Relaxed surfaces of CoSi (P213)

Miller indices refer to the conventional cell with roughly a = 4.4 Å. A slab's termination, or an adsorbate's site, needn't be the most stable one. Unless it was free, the lattice is the bulk crystal's, which may come from another functional.

A (201) slab (24 Co and 24 Si atoms), relaxed in r2SCAN:
48
Lattice="4.383 0 0 0 9.8007 0 0 0 26.1479" pbc="T T F"
Si 0.645 0.107 7.239
Si 1.561 6.137 7.705
Co 2.853 9.562 7.865
Co 1.52 1.991 8.122
Co 3.767 5.756 8.466
Si 3.694 1.737 8.601
Co 0.639 8.071 8.571
Si 0.666 3.95 8.837
Si 2.886 7.774 9.247
Si 1.521 0.271 9.612
Co 2.774 3.648 9.743
Co 1.562 6.024 9.985
Co 3.762 9.681 10.362
Co 0.647 2.257 10.502
Si 3.699 5.559 10.691
Si 0.676 7.901 10.93
Si 2.883 1.91 11.264
Si 1.501 4.226 11.537
Co 2.818 7.555 11.733
Co 1.565 0.127 11.895
Co 3.747 3.788 12.293
Co 0.631 6.166 12.471
Si 3.701 9.493 12.642
Si 0.684 2.021 12.89
Si 2.876 5.819 13.258
Si 1.51 8.148 13.506
Co 2.822 1.674 13.677
Co 1.555 4.052 13.855
Co 3.756 7.713 14.252
Co 0.627 0.286 14.414
Si 3.693 3.615 14.611
Si 0.692 5.931 14.883
Si 2.868 9.741 15.218
Si 1.508 2.282 15.457
Co 2.839 5.584 15.646
Co 1.571 7.961 15.786
Co 3.754 1.816 16.163
Co 0.582 4.192 16.405
Si 3.713 7.57 16.535
Si 0.695 0.067 16.901
Si 2.857 3.891 17.311
Si 1.503 6.103 17.547
Co 2.831 9.571 17.577
Co 1.576 2.085 17.682
Co 3.712 5.849 18.026
Co 0.661 8.08 18.283
Si 3.753 1.703 18.443
Si 2.836 7.734 18.909
